Relaxed point defects in Sc2CuSi (I41md)

Each is one defect in a periodic cell, named by the atoms that it adds and removes. Nearby atoms may have rearranged, and its site needn't be the most stable one. Unless it was free, the lattice is the bulk crystal's, which may come from another functional.

One Sc vacancy (Cu18Sc35Si18, net moment 1.4 μB), relaxed in r2SCAN+rVV10:
71
Lattice="11.4586 0 0 -5.7293 -5.7293 9.9565 0 -22.9171 19.9131" pbc="T T T"
Sc 3.853 -3.835 3.535
Sc 7.611 -3.829 3.545
Sc -0.011 -3.811 3.582
Cu 0.006 -5.734 5.673
Cu 3.819 -5.729 5.673
Cu 7.627 -5.736 5.673
Sc -1.911 -3.828 6.4
Sc 1.903 -3.817 6.39
Sc 5.726 -3.827 6.372
Sc -3.82 -5.758 8.546
Sc -0.003 -5.751 8.536
Sc 3.798 -5.717 8.547
Sc 0 -9.593 8.63
Sc 3.804 -9.567 8.565
Sc 7.632 -9.539 8.577
Si 1.903 -7.637 9.223
Si 5.71 -7.638 9.225
Si -1.896 -7.651 9.254
Cu -1.877 -9.576 10.727
Cu 1.932 -9.539 10.702
Cu 5.705 -9.54 10.681
Sc 3.84 -11.463 11.369
Sc 7.563 -11.415 11.351
Sc -3.821 -7.646 11.376
Sc 0.013 -7.634 11.382
Sc 3.806 -7.633 11.378
Cu 0.118 -11.125 11.514
Sc -1.898 -13.366 13.531
Sc 1.884 -13.357 13.496
Sc 5.741 -13.38 13.504
Si -0.006 -11.465 14.145
Si -0.009 -15.269 14.197
Si 3.818 -15.276 14.225
Si 7.639 -15.275 14.207
Si -3.804 -11.466 14.172
Si 3.811 -11.463 14.198
Cu -1.92 -15.279 15.666
Cu 1.905 -15.275 15.67
Cu 5.733 -15.283 15.682
Sc -3.82 -13.369 16.339
Sc -0.012 -13.371 16.318
Sc 3.827 -13.372 16.34
Sc -0.008 -17.189 16.358
Sc 3.838 -17.192 16.395
Sc 7.615 -17.198 16.385
Sc -1.914 -19.106 18.544
Sc 1.953 -19.103 18.589
Sc 5.66 -19.069 18.642
Si -0.002 -21.015 19.187
Si 3.821 -21.046 19.193
Si 7.603 -20.998 19.19
Si -0.007 -17.198 19.177
Si -3.822 -17.2 19.274
Si 3.803 -17.185 19.275
Cu -0.02 -22.925 20.643
Cu 7.645 -22.924 20.64
Cu 0.031 -19.112 20.644
Cu 3.818 -22.93 20.659
Cu -3.853 -19.087 20.681
Sc 1.885 -21.075 21.32
Sc 5.756 -21.099 21.327
Sc -1.942 -21.01 21.337
Sc -3.814 -22.923 23.509
Sc -0.005 -22.922 23.51
Sc 3.81 -22.915 23.486
Si -1.915 -24.831 24.189
Si 1.907 -24.834 24.18
Si 5.728 -24.823 24.184
Cu 3.81 -24.83 25.631
Cu -3.817 -24.83 25.65
Cu -0.005 -24.831 25.66

One Cu vacancy (Cu17Sc36Si18, net moment 2.5 μB), relaxed in r2SCAN+rVV10:
71
Lattice="11.4586 0 0 -5.7293 -5.7293 9.9565 0 -22.9171 19.9131" pbc="T T T"
Sc 0 -3.813 3.568
Sc 3.822 -3.82 3.579
Sc 7.637 -3.82 3.579
Cu 0 -5.729 5.703
Cu 3.822 -5.729 5.721
Cu 7.636 -5.729 5.721
Sc -1.913 -3.827 6.387
Sc 1.913 -3.827 6.387
Sc 5.729 -3.812 6.391
Sc 3.813 -9.563 8.542
Sc 7.646 -9.563 8.542
Sc 0 -9.536 8.548
Sc -3.873 -5.729 8.604
Sc 0 -5.729 8.569
Sc 3.873 -5.729 8.604
Si 5.729 -7.68 9.207
Si -1.916 -7.629 9.228
Si 1.916 -7.629 9.228
Cu -1.903 -9.548 10.68
Cu 1.903 -9.548 10.68
Cu 5.729 -9.546 10.695
Sc 0 -11.459 11.365
Sc 3.807 -11.459 11.365
Sc 7.651 -11.459 11.365
Sc -3.807 -7.68 11.355
Sc 3.807 -7.68 11.355
Sc 0 -7.64 11.364
Sc -1.907 -13.368 13.536
Sc 1.907 -13.368 13.536
Sc 5.729 -13.374 13.524
Si 0 -15.286 14.201
Si 3.823 -15.28 14.195
Si 7.636 -15.28 14.195
Si -3.817 -11.459 14.207
Si 0 -11.459 14.214
Si 3.817 -11.459 14.207
Cu -1.914 -15.284 15.653
Cu 1.914 -15.284 15.653
Cu 5.729 -15.268 15.667
Sc 0 -17.188 16.333
Sc 3.821 -17.188 16.34
Sc 7.637 -17.188 16.34
Sc -3.816 -13.361 16.344
Sc 0 -13.375 16.348
Sc 3.816 -13.361 16.344
Sc -1.916 -19.083 18.499
Sc 1.916 -19.083 18.499
Sc 5.729 -19.111 18.504
Si 0 -20.967 19.164
Si 3.813 -21.017 19.184
Si 7.646 -21.017 19.184
Si -3.831 -17.188 19.181
Si 0 -17.188 19.209
Si 3.831 -17.188 19.181
Cu 3.779 -22.917 20.641
Cu 7.68 -22.917 20.641
Cu -3.827 -19.098 20.636
Cu 3.827 -19.098 20.636
Cu 0 -19.1 20.652
Sc -1.922 -20.967 21.311
Sc 1.922 -20.967 21.311
Sc 5.729 -21.006 21.32
Sc -3.802 -22.917 23.461
Sc 3.802 -22.917 23.461
Sc 0 -22.917 23.562
Si -1.906 -24.825 24.152
Si 1.906 -24.825 24.152
Si 5.729 -24.819 24.157
Cu -3.815 -24.821 25.61
Cu 0 -24.837 25.623
Cu 3.815 -24.821 25.61

One Si vacancy (Cu18Sc36Si17, net moment 3.2 μB), relaxed in r2SCAN+rVV10:
71
Lattice="11.4586 0 0 -5.7293 -5.7293 9.9565 0 -22.9171 19.9131" pbc="T T T"
Sc 0 -3.809 3.568
Sc 3.78 -3.809 3.577
Sc 7.679 -3.809 3.577
Cu 0 -5.729 5.703
Cu 3.865 -5.729 5.676
Cu 7.594 -5.729 5.676
Sc -1.908 -3.803 6.383
Sc 1.908 -3.803 6.383
Sc 5.729 -3.809 6.413
Sc 0 -9.543 8.538
Sc -3.828 -5.729 8.544
Sc 0 -5.729 8.545
Sc 3.828 -5.729 8.544
Sc 3.815 -9.553 8.559
Sc 7.643 -9.553 8.559
Si -1.913 -7.64 9.227
Si 1.913 -7.64 9.227
Si 5.729 -7.644 9.227
Cu -1.903 -9.554 10.696
Cu 1.903 -9.554 10.696
Cu 5.729 -9.549 10.685
Sc 0 -11.459 11.309
Sc 3.816 -11.459 11.366
Sc 7.643 -11.459 11.366
Sc 0 -7.65 11.367
Sc -3.82 -7.631 11.363
Sc 3.82 -7.631 11.363
Sc -1.949 -13.379 13.534
Sc 1.949 -13.379 13.534
Sc 5.729 -13.379 13.524
Si 3.818 -15.283 14.204
Si 7.64 -15.283 14.204
Si 0 -15.235 14.2
Si -3.814 -11.459 14.203
Si 3.814 -11.459 14.203
Cu -1.906 -15.267 15.666
Cu 1.906 -15.267 15.666
Cu 5.729 -15.281 15.658
Sc 3.815 -17.188 16.341
Sc 7.643 -17.188 16.341
Sc -3.822 -13.385 16.339
Sc 3.822 -13.385 16.339
Sc 0 -17.188 16.35
Sc 0 -13.379 16.37
Sc -1.914 -19.094 18.515
Sc 1.914 -19.094 18.515
Sc 5.729 -19.103 18.495
Si 0 -21.002 19.184
Si 3.816 -21.007 19.183
Si 7.642 -21.007 19.183
Si -3.825 -17.188 19.179
Si 0 -17.188 19.189
Si 3.825 -17.188 19.179
Cu 0 -22.917 20.633
Cu 3.825 -22.917 20.638
Cu 7.634 -22.917 20.638
Cu 0 -19.098 20.642
Cu -3.826 -19.092 20.653
Cu 3.826 -19.092 20.653
Sc -1.909 -21.016 21.319
Sc 1.909 -21.016 21.319
Sc 5.729 -20.996 21.323
Sc -3.825 -22.917 23.483
Sc 0 -22.917 23.481
Sc 3.825 -22.917 23.483
Si 5.729 -24.87 24.157
Si -1.911 -24.822 24.161
Si 1.911 -24.822 24.161
Cu -3.824 -24.838 25.622
Cu 0 -24.824 25.614
Cu 3.824 -24.838 25.622
